Relaxed structures: Fm-3m Pd(100) on F-43m CdSe(100)

5 cells of Pd(100) on 2 of CdSe(100), with [031] along [001]; the film is strained by −0.8% and −0.8% in the plane and +1.4% along its normal. The learned potential PET-MAD placed the film on the substrate, for up to three pairs of terminations. DFT then relaxed up to 6 Å on each side of the interface, with the rest of the substrate held and the rest of the film rigid, and the same atoms of each slab alone.

The interface (Cd16Pd30Se16), relaxed in r2SCAN+rVV10:
62
Lattice="4.3211 4.3211 0 -4.3211 4.3211 0 0 0 50.4" pbc="T T F"
Se 2.143 4.314 7.601
Cd 2.156 2.676 9.485
Cd 2.163 5.965 9.474
Se -0.008 2.163 10.938
Se -0.001 6.483 10.931
Cd -4.298 4.322 12.478
Cd -0.021 4.327 12.481
Se -2.16 4.321 13.999
Se 2.16 4.321 13.999
Cd -2.161 2.161 15.527
Cd 2.161 2.161 15.527
Se 0 2.161 17.055
Se 0 6.482 17.055
Cd 0 0 18.582
Cd 0 4.321 18.582
Se -2.16 4.321 20.11
Se 2.16 4.321 20.11
Cd -2.161 2.161 21.638
Cd 2.161 2.161 21.638
Se 0 2.161 23.166
Se 0 6.482 23.166
Cd 0 0 24.693
Cd 0 4.321 24.693
Se -2.16 4.321 26.221
Se 2.16 4.321 26.221
Cd -2.161 2.197 27.717
Cd -2.15 6.452 27.747
Se -0.018 2.153 29.249
Se 0.037 6.394 29.263
Cd 3.717 4.23 30.671
Cd 0.641 4.19 30.875
Se -2.106 4.97 31.626
Pd 2.325 5.023 32.891
Pd 1.447 2.484 32.987
Pd -1.134 3.221 32.981
Pd -0.243 5.888 32.976
Pd -3.784 4.12 33.099
Pd -0.307 1.577 34.984
Pd 3.186 3.294 35.002
Pd 0.606 4.131 34.971
Pd -1.998 5.016 35.017
Pd 1.443 6.698 34.983
Pd 1.445 2.417 36.973
Pd -1.146 3.277 36.969
Pd -3.735 4.144 36.968
Pd 2.315 5.004 36.97
Pd -0.273 5.869 36.974
Pd -0.279 1.549 38.935
Pd 3.178 3.277 38.935
Pd 0.585 4.141 38.935
Pd -2.008 5.006 38.935
Pd 1.449 6.734 38.935
Pd 1.449 2.412 40.893
Pd -1.144 3.276 40.893
Pd -3.736 4.14 40.893
Pd 2.313 5.005 40.893
Pd -0.279 5.869 40.893
Pd -0.278 1.547 42.839
Pd 3.179 3.275 42.839
Pd 0.586 4.14 42.839
Pd -2.007 5.004 42.839
Pd 1.45 6.732 42.839

The strained slab of Fm-3m Pd(100) alone (Pd30), relaxed in r2SCAN+rVV10:
30
Lattice="4.3211 4.3211 0 -4.3211 4.3211 0 0 0 23.04" pbc="T T F"
Pd 1.452 2.424 6.638
Pd -1.138 3.287 6.639
Pd -3.732 4.153 6.639
Pd 2.319 5.018 6.639
Pd -0.276 5.882 6.64
Pd -0.277 1.561 8.586
Pd 3.178 3.289 8.585
Pd 0.587 4.154 8.583
Pd -2.006 5.017 8.585
Pd 1.451 6.746 8.585
Pd 1.451 2.425 10.543
Pd -1.142 3.289 10.544
Pd -3.735 4.153 10.543
Pd 2.314 5.017 10.543
Pd -0.278 5.882 10.542
Pd -0.279 1.56 12.499
Pd 3.178 3.288 12.499
Pd 0.585 4.153 12.499
Pd -2.007 5.017 12.499
Pd 1.45 6.745 12.499
Pd 1.45 2.423 14.457
Pd -1.143 3.287 14.457
Pd -3.736 4.152 14.457
Pd 2.314 5.016 14.457
Pd -0.279 5.88 14.457
Pd -0.278 1.558 16.402
Pd 3.179 3.287 16.402
Pd 0.586 4.151 16.402
Pd -2.006 5.015 16.402
Pd 1.451 6.744 16.402

The interface (Cd16Pd30Se16), relaxed in r2SCAN+rVV10:
62
Lattice="4.3211 4.3211 0 -4.3211 4.3211 0 0 0 46.08" pbc="T T F"
Cd 4.313 4.314 6.561
Se -1.885 4.318 6.679
Se 1.869 4.32 6.68
Cd 2.156 2.158 8.236
Cd 2.156 6.48 8.239
Se -0.004 2.148 9.787
Se -0.006 6.495 9.787
Cd 0 0 11.304
Cd 0 4.321 11.304
Se -2.16 4.321 12.831
Se 2.16 4.321 12.831
Cd -2.161 2.161 14.359
Cd 2.161 2.161 14.359
Se 0 2.161 15.887
Se 0 6.482 15.887
Cd 0 0 17.415
Cd 0 4.321 17.415
Se -2.16 4.321 18.942
Se 2.16 4.321 18.942
Cd -2.161 2.161 20.47
Cd 2.161 2.161 20.47
Se 0 2.161 21.998
Se 0 6.482 21.998
Cd 0 0 23.525
Cd 0 4.321 23.525
Se 2.116 4.002 25.044
Se -2.135 4.566 25.02
Cd -2.056 2.126 25.892
Se 0.136 6.877 27.524
Cd 1.237 4.06 27.678
Cd -1.818 4.908 27.691
Se -0.247 1.608 28.055
Pd -3.545 4.011 29.61
Pd 1.687 2.307 29.712
Pd -0.952 3.226 29.722
Pd -0.022 5.72 29.685
Pd 2.545 4.926 29.809
Pd -0.031 1.437 31.736
Pd 0.824 4.06 31.723
Pd -1.775 4.88 31.697
Pd 1.649 6.667 31.724
Pd -0.93 7.465 31.714
Pd 1.677 2.305 33.7
Pd -0.912 3.178 33.692
Pd -3.513 4.036 33.699
Pd 2.539 4.908 33.694
Pd -0.057 5.766 33.699
Pd -0.052 1.446 35.66
Pd 0.812 4.039 35.66
Pd -1.78 4.903 35.66
Pd 1.677 6.631 35.66
Pd -0.916 7.496 35.66
Pd 1.677 2.309 37.619
Pd -0.916 3.174 37.619
Pd -3.509 4.038 37.619
Pd 2.541 4.902 37.619
Pd -0.052 5.766 37.619
Pd -0.051 1.444 39.564
Pd 0.813 4.037 39.564
Pd -1.779 4.901 39.564
Pd 1.678 6.63 39.564
Pd -0.915 7.494 39.564
